Relaxed structures: Fm-3m LiCl(100) on P63mc MgTe(11-20)

9 cells of LiCl(100) on 2 of MgTe(11-20), with [01-1] along [1-101]; the film is strained by +3.5% and −2.5% in the plane and +0.0% along its normal. The learned potential PET-MAD placed the film on the substrate, for up to three pairs of terminations. DFT then relaxed up to 6 Å on each side of the interface, with the rest of the substrate held and the rest of the film rigid, and the same atoms of each slab alone.

The interface (72 Cl, 72 Li, 32 Mg and 32 Te atoms), relaxed in r2SCAN+rVV10:
208
Lattice="7.4361 7.8884 0 -7.4361 7.8884 0 0 0 50.4" pbc="T T F"
Te 0.86 6.428 6.625
Te -2.862 9.36 6.622
Te 4.574 9.36 6.622
Te 0.86 14.316 6.625
Mg -0.322 0.872 7.343
Mg -4.037 7.025 7.345
Mg 3.399 7.025 7.345
Mg -0.322 8.76 7.343
Mg 0.056 5.284 9.005
Mg -3.665 10.497 9.007
Mg 3.771 10.497 9.007
Mg 0.056 13.173 9.005
Te 0.951 2.617 9.079
Te -2.765 5.275 9.075
Te 4.671 5.275 9.075
Te 0.951 10.505 9.079
Mg 0.02 1.315 11.355
Mg -3.698 6.574 11.355
Te 0.947 6.574 11.355
Mg 3.738 6.574 11.355
Te -2.771 9.203 11.355
Mg 0.02 9.203 11.355
Te 4.665 9.203 11.355
Te 0.947 14.462 11.355
Te 0.947 2.63 13.632
Te -2.772 5.259 13.632
Mg 0.02 5.259 13.632
Te 4.665 5.259 13.632
Mg -3.698 10.518 13.632
Te 0.947 10.518 13.632
Mg 3.738 10.518 13.632
Mg 0.02 13.147 13.632
Mg 0.02 1.315 15.909
Mg -3.698 6.574 15.909
Te 0.947 6.574 15.909
Mg 3.738 6.574 15.909
Te -2.771 9.203 15.909
Mg 0.02 9.203 15.909
Te 4.665 9.203 15.909
Te 0.947 14.462 15.909
Te -2.71 5.176 18.067
Te 0.944 2.624 18.186
Mg 0.081 5.277 18.235
Te 4.652 5.295 18.207
Te 0.984 10.512 18.176
Mg -3.699 10.561 18.159
Mg 0.003 13.126 18.173
Mg 3.78 10.442 18.262
Mg -3.75 6.621 20.17
Te -2.709 9.186 20.357
Te 0.915 14.473 20.43
Mg -0.007 1.33 20.474
Mg 0.096 9.182 20.451
Mg 3.839 6.468 20.629
Te 1.029 6.55 20.552
Te 4.642 9.163 20.628
Te -2.816 5.37 22.377
Mg -3.729 10.511 22.553
Te 0.928 2.59 22.734
Mg -0.101 5.17 22.693
Mg 3.671 10.746 22.746
Mg 0.124 13.018 22.675
Te 0.936 10.384 22.801
Te 4.783 5.142 22.877
Li -3.823 6.787 24.357
Cl -3.188 9.086 24.621
Cl 1.308 14.096 24.663
Cl -0.245 5.912 25.04
Li -0.46 9.261 25.028
Li -5.884 9.296 25.177
Cl 4.181 10.94 25.222
Li -0.538 3.504 25.84
Li 1.763 11.088 25.843
Li -3.069 11.857 25.795
Cl -0.639 0.951 26.017
Cl -0.701 11.482 26.04
Cl 2.001 3.583 26.105
Li 1.884 6.165 26.102
Cl 1.71 8.67 26.067
Li -0.724 14.218 26.054
Cl 4.303 6.333 26.237
Li 4.261 8.735 26.153
Cl -0.702 3.654 28.378
Cl -3.135 6.221 28.387
Cl 1.889 11.528 28.374
Li -0.597 0.956 28.459
Li 1.872 3.511 28.511
Cl -5.539 8.804 28.5
Cl -0.713 8.803 28.536
Li 1.766 8.776 28.494
Li -0.643 11.382 28.478
Cl -0.549 14.12 28.508
Li -3.128 3.627 28.619
Cl 1.758 6.192 28.563
Li 4.319 6.154 28.609
Li -0.705 6.269 28.634
Cl 4.303 8.928 28.566
Cl -3.094 11.458 28.581
Li -5.545 6.263 28.671
Li -3.121 8.852 28.668
Cl -0.643 0.959 31.065
Cl -3.122 3.588 31.065
Li -0.644 3.588 31.065
Cl 1.835 3.588 31.065
Cl -5.601 6.218 31.065
Li -3.122 6.218 31.065
Cl -0.643 6.218 31.065
Li 1.835 6.218 31.065
Cl 4.314 6.218 31.065
Li -5.601 8.847 31.065
Cl -3.122 8.847 31.065
Li -0.644 8.847 31.065
Cl 1.835 8.847 31.065
Li 4.314 8.847 31.065
Li -3.122 11.476 31.065
Cl -0.643 11.476 31.065
Li 1.835 11.476 31.065
Li -0.643 14.106 31.065
Li -0.643 0.959 33.607
Li -3.122 3.588 33.607
Cl -0.644 3.588 33.607
Li 1.835 3.588 33.607
Li -5.601 6.218 33.607
Cl -3.122 6.218 33.607
Li -0.643 6.218 33.607
Cl 1.835 6.218 33.607
Li 4.314 6.218 33.607
Cl -5.601 8.847 33.607
Li -3.122 8.847 33.607
Cl -0.644 8.847 33.607
Li 1.835 8.847 33.607
Cl 4.314 8.847 33.607
Cl -3.122 11.476 33.607
Li -0.643 11.476 33.607
Cl 1.835 11.476 33.607
Cl -0.643 14.106 33.607
Cl -0.643 0.959 36.149
Cl -3.122 3.588 36.149
Li -0.644 3.588 36.149
Cl 1.835 3.588 36.149
Cl -5.601 6.218 36.149
Li -3.122 6.218 36.149
Cl -0.643 6.218 36.149
Li 1.835 6.218 36.149
Cl 4.314 6.218 36.149
Li -5.601 8.847 36.149
Cl -3.122 8.847 36.149
Li -0.644 8.847 36.149
Cl 1.835 8.847 36.149
Li 4.314 8.847 36.149
Li -3.122 11.476 36.149
Cl -0.643 11.476 36.149
Li 1.835 11.476 36.149
Li -0.643 14.106 36.149
Li -0.643 0.959 38.691
Li -3.122 3.588 38.691
Cl -0.644 3.588 38.691
Li 1.835 3.588 38.691
Li -5.601 6.218 38.691
Cl -3.122 6.218 38.691
Li -0.643 6.218 38.691
Cl 1.835 6.218 38.691
Li 4.314 6.218 38.691
Cl -5.601 8.847 38.691
Li -3.122 8.847 38.691
Cl -0.644 8.847 38.691
Li 1.835 8.847 38.691
Cl 4.314 8.847 38.691
Cl -3.122 11.476 38.691
Li -0.643 11.476 38.691
Cl 1.835 11.476 38.691
Cl -0.643 14.106 38.691
Cl -0.644 0.956 41.206
Cl -3.123 3.585 41.206
Cl 1.835 3.585 41.206
Cl -5.601 6.215 41.206
Cl -0.644 6.215 41.206
Cl 4.314 6.215 41.206
Cl -3.123 8.844 41.206
Cl 1.835 8.844 41.206
Cl -0.644 11.473 41.206
Li -0.638 3.597 41.271
Li -3.116 6.227 41.271
Li 1.841 6.227 41.271
Li -5.595 8.856 41.271
Li -0.638 8.856 41.271
Li 4.32 8.856 41.271
Li -3.116 11.485 41.271
Li 1.841 11.486 41.271
Li -0.638 14.115 41.271
Li -0.643 0.964 43.633
Li -3.121 3.593 43.633
Li 1.836 3.593 43.633
Li -5.6 6.222 43.633
Li -0.643 6.223 43.633
Li 4.315 6.223 43.633
Li -3.121 8.852 43.633
Li 1.836 8.852 43.633
Li -0.643 11.481 43.633
Cl -0.643 3.586 43.811
Cl -3.121 6.215 43.811
Cl 1.836 6.215 43.811
Cl -5.6 8.845 43.811
Cl -0.643 8.845 43.811
Cl 4.315 8.845 43.811
Cl -3.121 11.474 43.811
Cl 1.836 11.475 43.811
Cl -0.643 14.104 43.811

The strained slab of Fm-3m LiCl(100) alone (72 Cl and 72 Li atoms), relaxed in r2SCAN+rVV10:
144
Lattice="7.4361 7.8884 0 -7.4361 7.8884 0 0 0 32" pbc="T T F"
Cl -0.643 0.956 7.07
Cl -3.121 3.582 7.07
Cl 1.836 3.575 7.067
Cl -5.599 6.205 7.065
Cl -0.644 6.214 7.068
Cl 4.318 6.21 7.072
Cl -3.123 8.839 7.066
Cl 1.84 8.839 7.071
Cl -0.641 11.469 7.069
Li -0.643 3.617 7.256
Li -3.12 6.263 7.255
Li 1.84 6.275 7.255
Li -5.605 8.913 7.261
Li -0.642 8.887 7.257
Li 4.317 8.903 7.256
Li -3.118 11.502 7.251
Li 1.835 11.524 7.255
Li -0.642 14.142 7.253
Li -0.641 0.965 9.6
Li -3.116 3.594 9.597
Li 1.834 3.6 9.601
Li -5.598 6.218 9.595
Li -0.642 6.233 9.594
Li 4.317 6.217 9.589
Li -3.121 8.856 9.6
Li 1.841 8.855 9.598
Li -0.64 11.488 9.6
Cl -0.64 3.587 9.672
Cl -3.12 6.215 9.671
Cl 1.839 6.213 9.671
Cl -5.597 8.847 9.674
Cl -0.639 8.844 9.672
Cl 4.317 8.847 9.673
Cl -3.119 11.474 9.671
Cl 1.84 11.474 9.673
Cl -0.64 14.103 9.672
Cl -0.64 0.96 12.189
Cl -3.119 3.589 12.189
Li -0.64 3.589 12.189
Cl 1.838 3.589 12.189
Cl -5.598 6.219 12.189
Li -3.119 6.219 12.189
Cl -0.64 6.219 12.189
Li 1.838 6.219 12.189
Cl 4.317 6.219 12.189
Li -5.598 8.848 12.189
Cl -3.119 8.848 12.189
Li -0.64 8.848 12.189
Cl 1.838 8.848 12.189
Li 4.317 8.848 12.189
Li -3.119 11.478 12.189
Cl -0.64 11.478 12.189
Li 1.838 11.478 12.189
Li -0.64 14.107 12.189
Li -0.64 0.96 14.731
Li -3.119 3.589 14.731
Cl -0.64 3.589 14.731
Li 1.838 3.589 14.731
Li -5.598 6.219 14.731
Cl -3.119 6.219 14.731
Li -0.64 6.219 14.731
Cl 1.838 6.219 14.731
Li 4.317 6.219 14.731
Cl -5.598 8.848 14.731
Li -3.119 8.848 14.731
Cl -0.64 8.848 14.731
Li 1.838 8.848 14.731
Cl 4.317 8.848 14.731
Cl -3.119 11.478 14.731
Li -0.64 11.478 14.731
Cl 1.838 11.478 14.731
Cl -0.64 14.107 14.731
Cl -0.64 0.96 17.273
Cl -3.119 3.589 17.273
Li -0.64 3.589 17.273
Cl 1.838 3.589 17.273
Cl -5.598 6.219 17.273
Li -3.119 6.219 17.273
Cl -0.64 6.219 17.273
Li 1.838 6.219 17.273
Cl 4.317 6.219 17.273
Li -5.598 8.848 17.273
Cl -3.119 8.848 17.273
Li -0.64 8.848 17.273
Cl 1.838 8.848 17.273
Li 4.317 8.848 17.273
Li -3.119 11.478 17.273
Cl -0.64 11.478 17.273
Li 1.838 11.478 17.273
Li -0.64 14.107 17.273
Li -0.64 0.96 19.816
Li -3.119 3.589 19.816
Cl -0.64 3.589 19.816
Li 1.838 3.589 19.816
Li -5.598 6.219 19.816
Cl -3.119 6.219 19.816
Li -0.64 6.219 19.816
Cl 1.838 6.219 19.816
Li 4.317 6.219 19.816
Cl -5.598 8.848 19.816
Li -3.119 8.848 19.816
Cl -0.64 8.848 19.816
Li 1.838 8.848 19.816
Cl 4.317 8.848 19.816
Cl -3.119 11.478 19.816
Li -0.64 11.478 19.816
Cl 1.838 11.478 19.816
Cl -0.64 14.107 19.816
Cl -0.641 0.957 22.33
Cl -3.12 3.586 22.33
Cl 1.838 3.587 22.33
Cl -5.598 6.216 22.33
Cl -0.641 6.216 22.33
Cl 4.317 6.216 22.33
Cl -3.12 8.845 22.33
Cl 1.838 8.845 22.33
Cl -0.641 11.475 22.33
Li -0.635 3.599 22.396
Li -3.113 6.228 22.396
Li 1.844 6.228 22.396
Li -5.592 8.857 22.396
Li -0.635 8.857 22.396
Li 4.323 8.857 22.396
Li -3.113 11.487 22.396
Li 1.844 11.487 22.396
Li -0.635 14.116 22.396
Li -0.64 0.965 24.757
Li -3.118 3.594 24.757
Li 1.839 3.595 24.757
Li -5.597 6.224 24.757
Li -0.64 6.224 24.757
Li 4.318 6.224 24.757
Li -3.118 8.853 24.757
Li 1.839 8.853 24.757
Li -0.64 11.483 24.757
Cl -0.64 3.587 24.935
Cl -3.118 6.217 24.935
Cl 1.839 6.217 24.935
Cl -5.597 8.846 24.935
Cl -0.64 8.846 24.935
Cl 4.318 8.846 24.935
Cl -3.118 11.476 24.935
Cl 1.839 11.476 24.935
Cl -0.639 14.105 24.935
